Relaxed structures from a DFT study of MoCp(CO)2(NO) adsorbed on Mo(110) precovered with 1.7 (Cp) per nm²

They can include metastable forms and reference structures, such as a clean host or a free molecule. Learned potentials proposed many of the starting structures, and made any amorphous part.

A slab (C22H20Mo101NO3), relaxed in rev-vdW-DF2 with the first 50 atoms held:
147
Lattice="13.6343 0 0 -4.5448 12.8545 0 0 0 25" pbc="T T F"
Mo 0 0 6
Mo 2.727 0 6
Mo 5.454 0 6
Mo 8.181 0 6
Mo 10.907 0 6
Mo -0.909 2.571 6
Mo 1.818 2.571 6
Mo 4.545 2.571 6
Mo 7.272 2.571 6
Mo 9.998 2.571 6
Mo -1.818 5.142 6
Mo 0.909 5.142 6
Mo 3.636 5.142 6
Mo 6.363 5.142 6
Mo 9.089 5.142 6
Mo -2.727 7.713 6
Mo 0 7.713 6
Mo 2.727 7.713 6
Mo 5.454 7.713 6
Mo 8.181 7.713 6
Mo -3.636 10.284 6
Mo -0.909 10.284 6
Mo 1.818 10.284 6
Mo 4.545 10.284 6
Mo 7.272 10.284 6
Mo 0.909 1.286 8.226
Mo 3.636 1.286 8.226
Mo 6.363 1.286 8.226
Mo 9.089 1.286 8.226
Mo 11.816 1.286 8.226
Mo 0 3.856 8.226
Mo 2.727 3.856 8.226
Mo 5.454 3.856 8.226
Mo 8.181 3.856 8.226
Mo 10.907 3.856 8.226
Mo -0.909 6.427 8.226
Mo 1.818 6.427 8.226
Mo 4.545 6.427 8.226
Mo 7.272 6.427 8.226
Mo 9.999 6.427 8.226
Mo -1.818 8.998 8.226
Mo 0.909 8.998 8.226
Mo 3.636 8.998 8.226
Mo 6.363 8.998 8.226
Mo 9.089 8.998 8.226
Mo -2.727 11.569 8.226
Mo 0 11.569 8.226
Mo 2.727 11.569 8.226
Mo 5.454 11.569 8.226
Mo 8.181 11.569 8.226
Mo 2.735 0.012 10.437
Mo -0.903 2.554 10.449
Mo 1.825 2.568 10.441
Mo 4.554 2.57 10.445
Mo 10.017 2.611 10.415
Mo 0.906 5.133 10.437
Mo 6.393 5.125 10.447
Mo -1.808 5.169 10.432
Mo 2.731 7.714 10.429
Mo 8.199 7.73 10.441
Mo -3.644 10.303 10.419
Mo 1.779 10.271 10.436
Mo 0.901 12.848 10.442
Mo 3.607 12.822 10.425
Mo 7.277 2.557 10.535
Mo 3.642 5.149 10.467
Mo 9.089 5.166 10.451
Mo -2.702 7.717 10.464
Mo 0.017 7.699 10.456
Mo 5.478 7.7 10.467
Mo -0.939 10.286 10.462
Mo 4.547 10.27 10.476
Mo 7.263 10.303 10.467
Mo 6.36 12.853 10.459
Mo 9.08 12.851 10.486
Mo 4.553 6.463 12.543
Mo 3.628 8.946 12.536
Mo -1.785 8.962 12.547
Mo 0.891 9.015 12.537
Mo 9.177 1.207 12.556
Mo 3.604 1.257 12.59
Mo 0.063 3.896 12.571
Mo 5.368 3.901 12.637
Mo 10.898 3.871 12.556
Mo 9.069 8.963 12.581
Mo 2.675 11.505 12.606
Mo 8.086 11.612 12.572
Mo 0.923 1.25 12.674
Mo 6.374 1.266 12.748
Mo 11.861 1.322 12.697
Mo 8.204 3.821 12.733
Mo 2.679 3.872 12.653
Mo -0.889 6.392 12.7
Mo 7.272 6.406 12.676
Mo 10.013 6.435 12.666
Mo 1.842 6.469 12.697
Mo 6.41 9.025 12.725
Mo -2.755 11.531 12.673
Mo 5.449 11.48 12.711
Mo -0.003 11.603 12.672
N 7.932 0.308 13.96
C 9.743 2.708 14.085
C 6.556 3.079 14.28
O 3.865 11.801 14.301
O 11.072 2.763 14.377
C 3.791 0.079 14.632
C 2.584 0.98 14.642
C 1.12 4.128 14.632
C -0.101 5.012 14.625
C 9.216 7.879 14.637
C 1.402 0.083 14.733
C 2.29 5.035 14.742
C 8.735 6.482 14.745
C 7.99 8.751 14.652
C -1.266 11.549 14.739
O 5.547 3.744 14.764
C 0.394 6.401 14.762
C 6.832 7.834 14.759
C 1.826 6.386 14.945
C 7.303 6.477 14.919
C -2.698 11.573 14.915
Mo 8.105 2.005 15.014
H 3.265 4.71 15.125
H 9.353 5.665 15.131
H -0.664 10.727 15.138
H 0.442 0.408 15.151
H 4.665 0.379 15.22
H -0.979 4.676 15.186
H -0.214 7.212 15.173
H 5.871 8.144 15.18
H 10.086 8.191 15.226
H 8.005 9.669 15.247
H 2.632 1.871 15.276
H 1.082 3.227 15.25
H 6.717 5.656 15.334
H 2.4 7.18 15.417
H -3.276 10.791 15.406
H 10.154 0.699 16.822
C 9.243 1.283 16.936
H 10.002 3.393 16.93
H 3.099 12.57 16.939
C 7.916 0.767 17.004
C 9.159 2.708 16.979
H 5.928 1.807 17.146
C 7.013 1.864 17.102
C 7.782 3.067 17.083
H 7.381 4.077 17.124

A slab (C22H20Mo101NO3), relaxed in rev-vdW-DF2 with the first 50 atoms held:
147
Lattice="13.6343 0 0 -4.5448 12.8545 0 0 0 25" pbc="T T F"
Mo 0 0 6
Mo 2.727 0 6
Mo 5.454 0 6
Mo 8.181 0 6
Mo 10.907 0 6
Mo -0.909 2.571 6
Mo 1.818 2.571 6
Mo 4.545 2.571 6
Mo 7.272 2.571 6
Mo 9.998 2.571 6
Mo -1.818 5.142 6
Mo 0.909 5.142 6
Mo 3.636 5.142 6
Mo 6.363 5.142 6
Mo 9.089 5.142 6
Mo -2.727 7.713 6
Mo 0 7.713 6
Mo 2.727 7.713 6
Mo 5.454 7.713 6
Mo 8.181 7.713 6
Mo -3.636 10.284 6
Mo -0.909 10.284 6
Mo 1.818 10.284 6
Mo 4.545 10.284 6
Mo 7.272 10.284 6
Mo 0.909 1.286 8.226
Mo 3.636 1.286 8.226
Mo 6.363 1.286 8.226
Mo 9.089 1.286 8.226
Mo 11.816 1.286 8.226
Mo 0 3.856 8.226
Mo 2.727 3.856 8.226
Mo 5.454 3.856 8.226
Mo 8.181 3.856 8.226
Mo 10.907 3.856 8.226
Mo -0.909 6.427 8.226
Mo 1.818 6.427 8.226
Mo 4.545 6.427 8.226
Mo 7.272 6.427 8.226
Mo 9.999 6.427 8.226
Mo -1.818 8.998 8.226
Mo 0.909 8.998 8.226
Mo 3.636 8.998 8.226
Mo 6.363 8.998 8.226
Mo 9.089 8.998 8.226
Mo -2.727 11.569 8.226
Mo 0 11.569 8.226
Mo 2.727 11.569 8.226
Mo 5.454 11.569 8.226
Mo 8.181 11.569 8.226
Mo 8.165 0 10.449
Mo 1.82 2.577 10.405
Mo 10.025 2.608 10.433
Mo 3.602 5.138 10.42
Mo -1.81 5.157 10.416
Mo 0.005 7.737 10.445
Mo 2.721 7.704 10.447
Mo 5.445 7.685 10.43
Mo 1.825 10.268 10.418
Mo 7.257 10.276 10.421
Mo 9.083 12.835 10.438
Mo -0.894 2.577 10.472
Mo 4.582 2.55 10.489
Mo 7.308 2.551 10.494
Mo 6.376 5.117 10.481
Mo 0.887 5.156 10.461
Mo 9.101 5.153 10.472
Mo -2.705 7.699 10.456
Mo 8.169 7.718 10.451
Mo -3.625 10.263 10.457
Mo -0.911 10.288 10.458
Mo 4.561 10.28 10.484
Mo 0.914 12.827 10.467
Mo 6.352 12.847 10.453
Mo -1.821 12.853 10.481
Mo 0.037 3.856 12.532
Mo 9.958 6.428 12.543
Mo 9.145 8.972 12.532
Mo 9.261 1.328 12.62
Mo 3.601 1.359 12.581
Mo 2.69 3.887 12.551
Mo 5.339 3.884 12.62
Mo 10.949 3.866 12.632
Mo 4.555 6.439 12.616
Mo 3.666 8.911 12.641
Mo 0.907 8.987 12.604
Mo 2.785 11.497 12.6
Mo 0.076 11.62 12.621
Mo 5.459 11.55 12.629
Mo 8.198 11.589 12.595
Mo 11.903 1.195 12.679
Mo 0.967 1.313 12.697
Mo -0.933 6.414 12.672
Mo 1.765 6.447 12.671
Mo 7.24 6.434 12.693
Mo -1.771 9.022 12.7
Mo 6.401 9.021 12.67
Mo -2.777 11.525 12.688
Mo 6.418 1.22 12.836
Mo 8.119 3.864 12.761
O 4.785 0.387 13.872
N 6.577 3.035 13.932
C 8.08 0.281 14.073
C 9.603 2.986 14.237
O 3.918 11.854 14.367
C 5.73 6.705 14.642
C 4.476 7.541 14.648
C -0.257 8.728 14.643
C 9.309 11.823 14.622
C 8.092 12.721 14.638
O 10.698 3.557 14.693
C 0.516 6.471 14.748
C 6.863 7.654 14.745
C -1.402 7.792 14.748
C 0.984 7.875 14.652
C 4.92 8.954 14.72
C -3.148 12.729 14.726
C 13.137 1.257 14.76
C 0.936 1.23 14.936
C -0.914 6.446 14.925
C 6.352 8.997 14.91
Mo 7.966 2.098 14.998
H 1.141 5.661 15.139
H -2.377 8.091 15.144
H 4.285 9.763 15.099
H -2.181 12.408 15.13
H 12.525 2.074 15.162
H 5.742 5.782 15.23
H 7.835 7.369 15.159
H -0.256 9.643 15.243
H 9.283 10.92 15.242
H 7.228 12.416 15.239
H 3.651 7.21 15.286
H 1.818 8.203 15.279
H 1.521 2.015 15.41
H -1.485 5.622 15.353
H 6.889 9.811 15.394
H 5.867 1.004 16.895
H 3.732 12.629 16.923
C 8.109 0.847 16.983
C 6.834 1.496 16.973
H 10.189 1.688 17.03
C 9.114 1.85 17.041
C 7.061 2.901 17.033
H 6.292 3.67 17.003
C 8.466 3.125 17.06
H 8.967 4.09 17.074

A slab (C22H20Mo101NO3), relaxed in rev-vdW-DF2 with the first 50 atoms held:
147
Lattice="13.6343 0 0 -4.5448 12.8545 0 0 0 25" pbc="T T F"
Mo 0 0 6
Mo 2.727 0 6
Mo 5.454 0 6
Mo 8.181 0 6
Mo 10.907 0 6
Mo -0.909 2.571 6
Mo 1.818 2.571 6
Mo 4.545 2.571 6
Mo 7.272 2.571 6
Mo 9.998 2.571 6
Mo -1.818 5.142 6
Mo 0.909 5.142 6
Mo 3.636 5.142 6
Mo 6.363 5.142 6
Mo 9.089 5.142 6
Mo -2.727 7.713 6
Mo 0 7.713 6
Mo 2.727 7.713 6
Mo 5.454 7.713 6
Mo 8.181 7.713 6
Mo -3.636 10.284 6
Mo -0.909 10.284 6
Mo 1.818 10.284 6
Mo 4.545 10.284 6
Mo 7.272 10.284 6
Mo 0.909 1.286 8.226
Mo 3.636 1.286 8.226
Mo 6.363 1.286 8.226
Mo 9.089 1.286 8.226
Mo 11.816 1.286 8.226
Mo 0 3.856 8.226
Mo 2.727 3.856 8.226
Mo 5.454 3.856 8.226
Mo 8.181 3.856 8.226
Mo 10.907 3.856 8.226
Mo -0.909 6.427 8.226
Mo 1.818 6.427 8.226
Mo 4.545 6.427 8.226
Mo 7.272 6.427 8.226
Mo 9.999 6.427 8.226
Mo -1.818 8.998 8.226
Mo 0.909 8.998 8.226
Mo 3.636 8.998 8.226
Mo 6.363 8.998 8.226
Mo 9.089 8.998 8.226
Mo -2.727 11.569 8.226
Mo 0 11.569 8.226
Mo 2.727 11.569 8.226
Mo 5.454 11.569 8.226
Mo 8.181 11.569 8.226
Mo 1.832 2.554 10.449
Mo 10.012 2.61 10.416
Mo 12.709 2.57 10.43
Mo 0.911 5.129 10.441
Mo 6.393 5.123 10.448
Mo -1.81 5.173 10.434
Mo 2.736 7.713 10.427
Mo 8.201 7.73 10.445
Mo -3.639 10.301 10.414
Mo 1.786 10.267 10.432
Mo 3.606 12.821 10.42
Mo -1.81 12.85 10.423
Mo 10.908 -0.001 10.467
Mo 4.548 2.56 10.467
Mo 7.271 2.559 10.531
Mo 3.645 5.146 10.468
Mo 9.088 5.167 10.452
Mo -2.701 7.721 10.466
Mo 0.02 7.698 10.458
Mo 5.481 7.699 10.469
Mo -0.937 10.279 10.456
Mo 4.554 10.268 10.473
Mo 7.27 10.304 10.468
Mo 0.891 12.85 10.45
Mo 9.079 12.851 10.48
Mo 4.559 6.46 12.542
Mo 3.638 8.944 12.535
Mo -1.78 8.985 12.545
Mo 0.903 9.019 12.543
Mo 9.159 1.2 12.553
Mo 0.85 1.298 12.56
Mo 0.066 3.901 12.576
Mo 5.379 3.906 12.643
Mo 10.897 3.871 12.556
Mo 9.081 8.981 12.588
Mo 2.707 11.507 12.592
Mo 8.112 11.617 12.588
Mo 3.619 1.25 12.687
Mo 6.366 1.277 12.746
Mo 11.862 1.322 12.71
Mo 8.202 3.825 12.732
Mo 2.68 3.858 12.672
Mo -0.884 6.394 12.704
Mo 7.277 6.411 12.682
Mo 10.018 6.442 12.666
Mo 1.85 6.473 12.693
Mo 6.412 9.025 12.726
Mo 5.467 11.483 12.715
Mo -2.714 11.572 12.675
Mo 0.019 11.559 12.651
N 7.923 0.296 13.964
C 9.731 2.706 14.078
C 6.552 3.076 14.293
O 3.874 11.792 14.306
O 11.061 2.751 14.37
C 1.963 0.534 14.633
C 1.188 4.13 14.63
C -0.057 4.987 14.63
C 9.226 7.892 14.643
C 2.335 5.066 14.739
C 8.75 6.493 14.748
C 7.997 8.758 14.658
O 5.555 3.757 14.775
C 0.406 6.387 14.761
C 6.843 7.838 14.766
C -1.202 11.528 14.803
C -2.601 11.933 14.838
C -0.362 12.729 14.808
H 1.069 1.126 14.904
C 3.321 1.052 14.852
C 1.838 6.408 14.94
C 7.319 6.483 14.925
Mo 8.1 1.996 15.016
H 3.315 4.765 15.126
H 9.372 5.677 15.129
H -0.924 4.636 15.199
H -0.22 7.187 15.169
H 5.879 8.145 15.185
H 10.096 8.209 15.227
H 8.009 9.68 15.246
H -0.858 10.577 15.21
H 0.649 12.73 15.218
H 1.179 3.233 15.255
H 6.736 5.659 15.338
H 3.57 1.956 15.411
H 2.394 7.216 15.41
H -3.365 11.416 15.421
H 10.225 0.792 16.807
C 9.289 1.332 16.929
H 9.948 3.475 16.915
C 7.989 0.754 17.01
C 9.138 2.751 16.971
H 3.222 12.545 16.952
C 7.036 1.808 17.114
C 7.748 3.046 17.086
H 7.3 4.036 17.128
H 5.955 1.699 17.171

A slab (C22H20Mo101NO3), relaxed in rev-vdW-DF2 with the first 50 atoms held:
147
Lattice="13.6343 0 0 -4.5448 12.8545 0 0 0 25" pbc="T T F"
Mo 0 0 6
Mo 2.727 0 6
Mo 5.454 0 6
Mo 8.181 0 6
Mo 10.907 0 6
Mo -0.909 2.571 6
Mo 1.818 2.571 6
Mo 4.545 2.571 6
Mo 7.272 2.571 6
Mo 9.998 2.571 6
Mo -1.818 5.142 6
Mo 0.909 5.142 6
Mo 3.636 5.142 6
Mo 6.363 5.142 6
Mo 9.089 5.142 6
Mo -2.727 7.713 6
Mo 0 7.713 6
Mo 2.727 7.713 6
Mo 5.454 7.713 6
Mo 8.181 7.713 6
Mo -3.636 10.284 6
Mo -0.909 10.284 6
Mo 1.818 10.284 6
Mo 4.545 10.284 6
Mo 7.272 10.284 6
Mo 0.909 1.286 8.226
Mo 3.636 1.286 8.226
Mo 6.363 1.286 8.226
Mo 9.089 1.286 8.226
Mo 11.816 1.286 8.226
Mo 0 3.856 8.226
Mo 2.727 3.856 8.226
Mo 5.454 3.856 8.226
Mo 8.181 3.856 8.226
Mo 10.907 3.856 8.226
Mo -0.909 6.427 8.226
Mo 1.818 6.427 8.226
Mo 4.545 6.427 8.226
Mo 7.272 6.427 8.226
Mo 9.999 6.427 8.226
Mo -1.818 8.998 8.226
Mo 0.909 8.998 8.226
Mo 3.636 8.998 8.226
Mo 6.363 8.998 8.226
Mo 9.089 8.998 8.226
Mo -2.727 11.569 8.226
Mo 0 11.569 8.226
Mo 2.727 11.569 8.226
Mo 5.454 11.569 8.226
Mo 8.181 11.569 8.226
Mo 4.575 2.558 10.448
Mo 10.023 2.596 10.411
Mo 0.897 5.147 10.44
Mo 9.1 5.141 10.422
Mo -1.806 5.175 10.425
Mo 2.732 7.699 10.418
Mo 5.444 7.724 10.443
Mo -0.918 10.291 10.415
Mo 1.803 10.257 10.445
Mo 9.983 10.273 10.439
Mo -1.833 12.846 10.444
Mo 3.609 12.823 10.425
Mo 13.613 0.003 10.466
Mo -0.886 2.561 10.464
Mo 1.837 2.567 10.467
Mo 7.284 2.556 10.528
Mo 3.627 5.135 10.464
Mo 6.383 5.143 10.475
Mo -2.713 7.734 10.451
Mo 0.015 7.712 10.458
Mo 8.194 7.698 10.462
Mo 4.551 10.287 10.459
Mo 7.277 10.284 10.482
Mo 0.889 12.849 10.457
Mo 6.373 12.845 10.48
Mo 10.931 3.826 12.536
Mo 0.054 3.874 12.536
Mo 2.704 3.873 12.548
Mo 9.203 1.241 12.561
Mo 5.395 3.912 12.642
Mo 7.251 6.434 12.557
Mo 9.981 6.363 12.649
Mo -1.842 8.953 12.602
Mo 0.87 9.04 12.551
Mo 6.385 8.997 12.555
Mo 2.719 11.526 12.564
Mo -2.7 11.62 12.581
Mo -0.01 11.568 12.643
Mo 8.134 11.603 12.602
Mo 0.91 1.241 12.723
Mo 3.657 1.324 12.665
Mo 6.405 1.286 12.74
Mo 11.904 1.3 12.741
Mo 1.811 6.449 12.699
Mo 4.558 6.44 12.663
Mo -0.923 6.455 12.662
Mo 3.616 8.925 12.675
Mo 9.122 8.993 12.703
Mo 5.456 11.5 12.705
Mo 8.212 3.857 12.752
N 7.937 0.339 13.964
C 9.775 2.711 14.093
C 6.624 3.167 14.299
O 3.859 11.841 14.297
O 11.097 2.786 14.398
C -1.727 7.777 14.635
C 2.007 8.305 14.633
C -2.968 8.646 14.634
C -1.545 11.87 14.611
C -2.801 12.706 14.644
C -2.206 6.378 14.729
C 9.516 7.717 14.727
C -0.412 12.818 14.731
C 2.192 1.259 14.752
O 5.614 3.829 14.776
C 3.317 6.387 14.798
C 1.928 6.848 14.844
C 4.194 7.562 14.817
C 3.628 1.3 14.913
C 9.996 6.368 14.899
C 3.378 8.763 14.85
H 1.159 8.971 14.886
Mo 8.129 2.03 15.024
H -1.596 5.556 15.119
H 8.543 8.021 15.126
H 0.567 12.525 15.123
H 1.562 2.051 15.168
H 3.637 5.426 15.206
H 5.208 7.531 15.218
H -1.521 10.953 15.207
H 4.192 2.139 15.321
H 9.423 5.544 15.322
H -0.891 8.089 15.268
H -2.966 9.539 15.268
H 3.654 9.695 15.345
H -3.642 12.361 15.254
H 1.169 6.371 15.466
H 10.139 0.659 16.833
C 9.246 1.271 16.947
H 10.07 3.355 16.937
C 7.904 0.796 17.015
C 9.205 2.697 16.989
H 3.055 12.607 16.961
C 7.034 1.92 17.113
C 7.84 3.098 17.093
H 7.467 4.119 17.123
H 5.949 1.894 17.165
